Relaxed structures from a DFT study of Sn on Si's site at the perfect screw dislocation in Si (Fd-3m)

They can include metastable forms and reference structures, such as a clean host or a free molecule. Learned potentials proposed many of the starting structures, and made any amorphous part.

The defect in the dipole's cell (Si575Sn), relaxed in r2SCAN:
576
Lattice="20.3435 -18.8596 1.9249 19.8426 18.8596 -1.9245 0 0 15.3992" pbc="T T T"
Si 28.891 9.818 -0.96
Si 13.284 8.964 -0.686
Si 26.656 9.08 -0.738
Si 13.279 6.609 -0.622
Si 24.412 13.01 -0.575
Si 17.762 5.878 -0.458
Si 24.43 5.95 -0.543
Si 19.972 9.042 -0.492
Si 15.503 9.773 -0.549
Si 22.193 9.849 -0.534
Si 15.503 12.13 -0.518
Si 22.188 12.206 -0.484
Si 19.98 6.686 -0.449
Si 17.721 12.935 -0.443
Si 17.789 3.524 -0.318
Si 17.701 15.289 -0.314
Si 19.912 16.106 -0.292
Si 15.732 0.364 -0.026
Si 39.064 0.387 0.006
Si 19.851 18.458 -0.046
Si 13.569 -0.453 0.051
Si 5.596 0.441 0.08
Si 28.801 0.551 0.224
Si 24.648 -3.503 0.404
Si 13.504 -2.812 0.361
Si 5.486 2.785 0.359
Si 34.528 3.473 0.383
Si 32.308 2.655 0.501
Si 11.319 -3.701 0.643
Si 26.866 -2.69 0.561
Si 7.718 3.507 0.609
Si 11.307 -6.02 0.717
Si 7.71 5.882 0.707
Si 29.151 -6.689 0.838
Si 30.019 6.674 0.84
Si 30.023 9.032 0.916
Si 9.055 -6.684 1.041
Si 9.927 9.011 0.976
Si 9.926 6.648 1.054
Si 31.36 -5.906 1.186
Si 27.757 3.691 1.224
Si 27.765 6.009 1.161
Si 12.161 9.758 1.195
Si 25.546 9.851 1.237
Si 31.353 -3.531 1.279
Si 14.409 5.844 1.349
Si 25.545 12.215 1.3
Si 6.763 -2.664 1.378
Si 12.204 2.676 1.352
Si 16.631 6.646 1.442
Si 23.322 6.712 1.405
Si 16.625 9.003 1.392
Si 23.317 9.068 1.373
Si 18.845 9.808 1.433
Si 14.379 12.912 1.395
Si 4.544 -3.486 1.499
Si 33.584 -2.805 1.529
Si 25.552 2.841 1.499
Si 14.424 3.486 1.495
Si 21.103 5.906 1.483
Si 18.838 12.163 1.476
Si 21.055 12.97 1.465
Si 10.284 -0.55 1.603
Si 18.914 2.737 1.64
Si 21.125 3.55 1.615
Si 21.028 15.324 1.604
Si 25.434 0.502 1.718
Si 33.483 -0.459 1.798
Si 23.311 -0.381 1.902
Si 2.198 0.417 1.906
Si 12.403 0.353 1.884
Si 18.986 0.387 1.907
Si 35.704 0.36 1.903
Si 16.78 -0.43 1.957
Si 6.676 -0.34 2.027
Si 19.158 -16.121 2.177
Si 21.369 -15.306 2.201
Si 21.284 -3.537 2.216
Si 16.832 -2.783 2.189
Si 21.347 -12.951 2.333
Si 19.089 -6.699 2.34
Si 14.62 -3.588 2.291
Si 23.499 -2.723 2.266
Si 35.655 2.703 2.259
Si 4.361 3.574 2.285
Si 16.883 -12.218 2.37
Si 23.566 -12.15 2.409
Si 16.876 -9.86 2.422
Si 23.565 -9.792 2.443
Si 19.097 -9.056 2.382
Si 14.633 -5.942 2.42
Si 21.308 -5.893 2.353
Si 14.66 -13.022 2.458
Si 25.792 -6.632 2.523
Si 10.154 -2.774 2.511
Si 31.172 3.51 2.546
Si 12.415 -9.088 2.62
Si 25.786 -8.987 2.582
Si 12.418 -6.74 2.628
Si 28.048 -3.526 2.6
Si 28.039 -5.887 2.701
Si 28.969 0.612 2.692
Si 8.813 2.867 2.656
Si 31.165 5.867 2.691
Si 8.71 0.561 2.932
Si 28.893 9.829 2.897
Si 7.934 -5.867 3.034
Si 11.059 5.847 3.047
Si 32.508 -6.75 3.111
Si 28.931 2.894 3.06
Si 26.663 9.073 3.141
Si 7.946 -3.498 3.153
Si 30.253 -2.78 3.227
Si 11.061 3.481 3.185
Si 13.283 6.634 3.234
Si 26.663 6.714 3.15
Si 13.277 8.996 3.17
Si 24.438 5.934 3.328
Si 15.504 9.781 3.301
Si 22.19 9.842 3.312
Si 15.497 12.137 3.332
Si 24.408 13 3.263
Si 34.713 -3.592 3.447
Si 17.756 5.87 3.389
Si 19.975 6.679 3.397
Si 19.969 9.035 3.356
Si 22.186 12.198 3.362
Si 17.716 12.942 3.408
Si 3.394 -2.718 3.482
Si 15.563 2.698 3.477
Si 17.779 3.513 3.527
Si 24.452 3.578 3.454
Si 17.693 15.298 3.54
Si 36.925 -2.785 3.551
Si 22.242 2.771 3.562
Si 19.904 16.109 3.563
Sn 26.803 -0.342 3.732
Si 3.242 -0.378 3.82
Si 36.876 -0.431 3.78
Si 15.604 0.356 3.831
Si 22.293 0.421 3.832
Si 39.082 0.385 3.833
Si 19.832 18.459 3.828
Si 13.379 -0.46 3.932
Si 20.103 -0.4 3.861
Si 5.407 0.436 3.899
Si 32.536 0.353 3.855
Si 22.494 -16.094 4.1
Si 18.03 -15.346 4.136
Si 17.954 -3.567 4.129
Si 20.165 -2.752 4.11
Si 30.422 -0.551 4.106
Si 13.49 -2.804 4.209
Si 5.473 2.794 4.21
Si 34.521 3.488 4.247
Si 18.005 -12.99 4.275
Si 24.687 -12.932 4.337
Si 20.224 -12.184 4.267
Si 20.215 -9.829 4.309
Si 15.758 -6.723 4.332
Si 22.426 -6.675 4.304
Si 17.975 -5.922 4.259
Si 24.624 -3.524 4.263
Si 13.549 -12.23 4.43
Si 15.762 -9.078 4.363
Si 22.436 -9.029 4.354
Si 24.645 -5.878 4.405
Si 26.872 -2.837 4.438
Si 32.3 2.679 4.379
Si 26.91 -12.152 4.51
Si 13.544 -9.88 4.498
Si 26.911 -9.798 4.524
Si 11.258 -3.527 4.458
Si 7.657 3.683 4.496
Si 11.266 -5.901 4.553
Si 7.67 6.002 4.573
Si 29.15 -6.694 4.704
Si 30.02 6.653 4.683
Si 29.142 -9.051 4.773
Si 9.931 9.02 4.829
Si 30.019 9.016 4.761
Si 9.05 -6.668 4.9
Si 9.923 6.662 4.899
Si 31.402 -6.025 5.024
Si 27.804 5.878 5.026
Si 31.417 -3.705 5.094
Si 27.811 3.498 5.118
Si 12.16 9.774 5.073
Si 25.531 9.873 5.084
Si 6.772 -2.697 5.198
Si 12.214 2.647 5.229
Si 14.409 5.831 5.196
Si 16.626 9 5.24
Si 23.311 9.072 5.222
Si 25.531 12.226 5.152
Si 4.551 -3.503 5.337
Si 14.433 3.469 5.348
Si 21.095 5.91 5.332
Si 16.631 6.641 5.291
Si 23.312 6.716 5.255
Si 18.848 9.807 5.281
Si 18.842 12.164 5.321
Si 14.383 12.912 5.255
Si 21.062 12.974 5.311
Si 33.601 -2.813 5.379
Si 25.565 2.813 5.402
Si 21.039 15.33 5.449
Si 8.69 0.53 5.452
Si 18.905 2.738 5.486
Si 21.116 3.554 5.464
Si 33.68 -0.455 5.695
Si 6.571 -0.373 5.732
Si 18.966 0.386 5.733
Si 16.777 -0.434 5.759
Si 23.424 -0.374 5.788
Si 2.196 0.414 5.804
Si 35.84 0.362 5.77
Si 25.606 0.493 5.812
Si 12.3 0.322 5.878
Si 19.165 -16.125 6.022
Si 21.376 -15.316 6.047
Si 16.825 -2.785 6.029
Si 14.615 -3.595 6.136
Si 21.287 -3.531 6.071
Si 23.504 -2.719 6.128
Si 35.677 2.702 6.102
Si 4.357 3.572 6.141
Si 21.352 -12.96 6.181
Si 16.884 -12.212 6.224
Si 19.099 -9.051 6.235
Si 19.091 -6.695 6.195
Si 21.311 -5.889 6.206
Si 14.663 -13.014 6.321
Si 23.571 -12.159 6.26
Si 16.878 -9.854 6.275
Si 23.562 -9.804 6.294
Si 14.631 -5.949 6.261
Si 12.408 -9.089 6.442
Si 25.79 -9.026 6.429
Si 12.408 -6.732 6.431
Si 25.782 -6.666 6.37
Si 8.822 2.752 6.363
Si 31.124 3.479 6.425
Si 28.023 -3.561 6.462
Si 10.164 -2.884 6.504
Si 31.135 5.849 6.548
Si 28.017 -5.913 6.577
Si 30.353 -0.58 6.64
Si 28.89 9.816 6.74
Si 10.266 -0.579 6.78
Si 7.917 -5.862 6.892
Si 30.263 -2.889 6.934
Si 11.042 5.842 6.89
Si 32.505 -6.731 7.01
Si 7.916 -3.498 7.032
Si 11.029 3.475 7.007
Si 26.652 6.725 6.953
Si 13.285 8.963 7.014
Si 26.656 9.074 6.962
Si 28.914 2.754 7.067
Si 13.279 6.608 7.077
Si 15.504 9.772 7.15
Si 24.411 13.01 7.123
Si 17.762 5.877 7.241
Si 24.429 5.95 7.177
Si 19.972 9.042 7.208
Si 22.192 9.849 7.164
Si 15.504 12.13 7.182
Si 22.187 12.207 7.215
Si 34.711 -3.594 7.304
Si 3.414 -2.72 7.323
Si 15.579 2.706 7.335
Si 24.437 3.602 7.31
Si 19.979 6.686 7.251
Si 17.722 12.934 7.256
Si 36.921 -2.783 7.412
Si 22.232 2.771 7.406
Si 17.789 3.523 7.382
Si 17.702 15.289 7.386
Si 19.912 16.106 7.407
Si 32.39 0.319 7.553
Si 13.569 -0.454 7.749
Si 3.372 -0.376 7.678
Si 20.061 -0.402 7.698
Si 36.881 -0.434 7.683
Si 15.733 0.364 7.673
Si 22.258 0.416 7.655
Si 39.067 0.387 7.709
Si 19.854 18.458 7.654
Si 26.659 -0.374 7.761
Si 5.596 0.44 7.78
Si 22.489 -16.092 7.961
Si 18.043 -15.338 7.981
Si 17.94 -3.566 7.977
Si 20.151 -2.753 7.957
Si 28.784 0.532 7.981
Si 18.014 -12.984 8.122
Si 20.232 -12.179 8.113
Si 17.963 -5.922 8.109
Si 24.641 -3.51 8.11
Si 13.504 -2.813 8.06
Si 5.486 2.784 8.059
Si 34.525 3.469 8.084
Si 24.689 -12.933 8.197
Si 20.223 -9.824 8.158
Si 15.751 -9.083 8.215
Si 22.443 -9.022 8.202
Si 15.745 -6.726 8.184
Si 22.435 -6.665 8.155
Si 32.306 2.645 8.202
Si 13.524 -12.231 8.284
Si 13.523 -9.866 8.346
Si 24.658 -5.868 8.252
Si 11.319 -3.702 8.343
Si 26.862 -2.707 8.261
Si 7.718 3.506 8.31
Si 26.904 -12.135 8.409
Si 26.908 -9.785 8.404
Si 11.307 -6.021 8.417
Si 7.711 5.88 8.407
Si 30.014 6.669 8.539
Si 29.148 -9.054 8.632
Si 29.151 -6.696 8.561
Si 30.021 9.028 8.616
Si 9.055 -6.685 8.741
Si 9.928 9.006 8.682
Si 9.927 6.644 8.757
Si 31.362 -5.907 8.889
Si 27.748 3.684 8.934
Si 27.762 6.004 8.864
Si 12.162 9.757 8.896
Si 25.545 9.853 8.935
Si 31.356 -3.531 8.98
Si 14.409 5.844 9.048
Si 25.545 12.216 8.998
Si 6.763 -2.665 9.077
Si 12.203 2.675 9.051
Si 16.63 6.646 9.141
Si 23.316 6.725 9.11
Si 16.625 9.002 9.091
Si 23.314 9.078 9.075
Si 18.845 9.808 9.132
Si 14.381 12.912 9.095
Si 4.544 -3.486 9.198
Si 33.586 -2.804 9.23
Si 25.562 2.799 9.228
Si 14.423 3.486 9.194
Si 21.1 5.909 9.184
Si 18.838 12.164 9.175
Si 21.055 12.972 9.163
Si 10.283 -0.551 9.301
Si 18.911 2.738 9.341
Si 21.122 3.552 9.318
Si 21.028 15.325 9.303
Si 33.476 -0.459 9.5
Si 23.329 -0.382 9.627
Si 2.2 0.417 9.606
Si 12.402 0.352 9.582
Si 18.975 0.388 9.614
Si 25.493 0.44 9.575
Si 35.701 0.359 9.604
Si 16.772 -0.431 9.66
Si 6.676 -0.34 9.727
Si 19.159 -16.121 9.878
Si 21.37 -15.305 9.901
Si 21.276 -3.54 9.916
Si 16.829 -2.784 9.889
Si 21.348 -12.951 10.033
Si 19.087 -6.701 10.041
Si 14.618 -3.59 9.991
Si 23.486 -2.724 9.967
Si 35.657 2.703 9.959
Si 4.362 3.575 9.985
Si 16.881 -12.221 10.07
Si 23.566 -12.149 10.11
Si 16.874 -9.862 10.122
Si 23.566 -9.791 10.144
Si 19.096 -9.057 10.082
Si 14.631 -5.945 10.12
Si 21.305 -5.894 10.054
Si 14.657 -13.027 10.159
Si 25.791 -6.631 10.223
Si 10.154 -2.774 10.21
Si 31.154 3.481 10.246
Si 12.413 -9.091 10.319
Si 25.786 -8.986 10.284
Si 12.416 -6.742 10.329
Si 28.04 -3.5 10.301
Si 28.029 -5.869 10.413
Si 8.813 2.865 10.357
Si 31.152 5.847 10.388
Si 28.806 0.56 10.504
Si 8.71 0.56 10.632
Si 28.892 9.83 10.596
Si 7.934 -5.866 10.733
Si 11.061 5.842 10.747
Si 32.51 -6.751 10.812
Si 28.906 2.867 10.771
Si 26.659 6.722 10.848
Si 26.661 9.078 10.839
Si 7.946 -3.498 10.853
Si 30.252 -2.777 10.924
Si 11.062 3.477 10.885
Si 13.284 6.633 10.934
Si 13.279 8.995 10.87
Si 24.435 5.94 11.025
Si 15.504 9.78 11.001
Si 22.187 9.85 11.012
Si 15.498 12.137 11.032
Si 24.408 13.001 10.962
Si 34.713 -3.592 11.148
Si 17.753 5.871 11.089
Si 19.972 6.681 11.097
Si 19.968 9.037 11.055
Si 22.184 12.204 11.062
Si 17.716 12.942 11.108
Si 3.395 -2.717 11.181
Si 15.56 2.698 11.176
Si 17.775 3.515 11.227
Si 24.451 3.585 11.151
Si 17.693 15.298 11.24
Si 36.925 -2.785 11.251
Si 22.242 2.77 11.263
Si 19.905 16.109 11.263
Si 26.775 -0.339 11.422
Si 3.243 -0.377 11.52
Si 36.876 -0.431 11.479
Si 15.595 0.356 11.531
Si 22.286 0.419 11.538
Si 32.505 0.356 11.546
Si 39.082 0.385 11.532
Si 19.833 18.459 11.527
Si 13.373 -0.461 11.631
Si 20.096 -0.401 11.563
Si 5.407 0.436 11.599
Si 22.495 -16.093 11.8
Si 18.032 -15.345 11.835
Si 17.95 -3.569 11.829
Si 20.161 -2.753 11.811
Si 30.389 -0.553 11.82
Si 13.489 -2.804 11.909
Si 5.473 2.794 11.91
Si 34.521 3.488 11.944
Si 18.007 -12.988 11.974
Si 24.688 -12.932 12.037
Si 20.227 -12.18 11.967
Si 20.221 -9.822 12.009
Si 15.755 -6.727 12.032
Si 22.439 -6.658 12.004
Si 17.973 -5.924 11.959
Si 24.638 -3.487 11.953
Si 13.539 -12.242 12.13
Si 15.757 -9.083 12.063
Si 22.443 -9.017 12.054
Si 24.662 -5.85 12.103
Si 26.858 -2.666 12.078
Si 32.301 2.681 12.078
Si 26.911 -12.152 12.21
Si 13.539 -9.889 12.197
Si 26.912 -9.797 12.224
Si 11.257 -3.527 12.157
Si 7.658 3.683 12.196
Si 11.265 -5.901 12.253
Si 7.67 6.001 12.272
Si 29.148 -6.688 12.403
Si 30.02 6.655 12.38
Si 29.141 -9.047 12.473
Si 9.933 9.016 12.525
Si 30.02 9.018 12.459
Si 9.05 -6.667 12.599
Si 9.924 6.66 12.597
Si 31.401 -6.024 12.722
Si 27.802 5.894 12.723
Si 31.413 -3.705 12.794
Si 27.807 3.522 12.81
Si 12.16 9.774 12.772
Si 25.53 9.877 12.784
Si 6.773 -2.696 12.897
Si 12.214 2.646 12.93
Si 14.409 5.832 12.897
Si 23.307 6.726 12.948
Si 16.626 9.001 12.94
Si 23.309 9.079 12.919
Si 25.531 12.229 12.852
Si 4.551 -3.502 13.036
Si 14.432 3.469 13.049
Si 21.093 5.912 13.03
Si 16.63 6.642 12.992
Si 18.847 9.808 12.981
Si 18.842 12.165 13.022
Si 14.383 12.913 12.953
Si 21.062 12.975 13.013
Si 33.597 -2.812 13.078
Si 25.578 2.795 13.074
Si 21.039 15.331 13.15
Si 8.69 0.531 13.153
Si 18.902 2.739 13.184
Si 21.113 3.556 13.161
Si 33.667 -0.451 13.384
Si 6.572 -0.372 13.432
Si 18.954 0.387 13.428
Si 25.695 0.448 13.353
Si 16.768 -0.434 13.456
Si 23.465 -0.369 13.464
Si 2.197 0.415 13.504
Si 35.832 0.362 13.463
Si 12.299 0.322 13.579
Si 19.166 -16.124 13.722
Si 21.377 -15.314 13.746
Si 16.823 -2.784 13.729
Si 14.614 -3.595 13.835
Si 21.29 -3.528 13.769
Si 23.507 -2.712 13.823
Si 35.677 2.703 13.8
Si 4.358 3.573 13.84
Si 21.354 -12.958 13.88
Si 16.884 -12.211 13.923
Si 19.1 -9.049 13.934
Si 19.094 -6.693 13.894
Si 21.314 -5.885 13.906
Si 14.662 -13.014 14.019
Si 23.573 -12.155 13.959
Si 16.878 -9.854 13.974
Si 23.566 -9.799 13.992
Si 14.631 -5.949 13.96
Si 12.408 -9.088 14.141
Si 25.793 -9.017 14.126
Si 12.408 -6.732 14.13
Si 25.787 -6.654 14.065
Si 28.008 -3.501 14.126
Si 8.822 2.753 14.063
Si 31.132 3.489 14.119
Si 10.164 -2.883 14.204
Si 31.139 5.857 14.245
Si 28.012 -5.87 14.255
Si 30.372 -0.582 14.326
Si 10.266 -0.578 14.482
Si 7.918 -5.861 14.591
Si 30.258 -2.884 14.633
Si 11.043 5.843 14.589
Si 32.505 -6.731 14.708
Si 7.916 -3.496 14.732
Si 28.92 2.776 14.745
Si 11.029 3.475 14.707
Si 26.652 6.733 14.65
Si 34.709 -3.593 15.002
Si 3.414 -2.719 15.023
Si 15.58 2.706 15.035
Si 24.436 3.603 14.977
Si 36.919 -2.783 15.111
Si 22.233 2.771 15.1
Si 32.396 0.326 15.254
Si 22.263 0.414 15.325
Si 3.372 -0.376 15.378
Si 20.063 -0.402 15.378
Si 26.676 -0.365 15.383
Si 36.877 -0.433 15.377
Si 22.489 -16.092 15.66
Si 18.043 -15.338 15.68
Si 17.943 -3.564 15.676
Si 20.154 -2.752 15.655
Si 18.015 -12.984 15.821
Si 20.232 -12.178 15.812
Si 17.966 -5.92 15.808
Si 24.689 -12.932 15.896
Si 20.224 -9.823 15.857
Si 15.753 -9.08 15.914
Si 22.445 -9.019 15.901
Si 15.747 -6.723 15.883
Si 22.44 -6.662 15.853
Si 24.663 -5.862 15.95
Si 13.528 -12.226 15.982
Si 13.525 -9.863 16.045
Si 26.905 -12.132 16.107
Si 26.909 -9.782 16.101
Si 29.148 -9.048 16.319
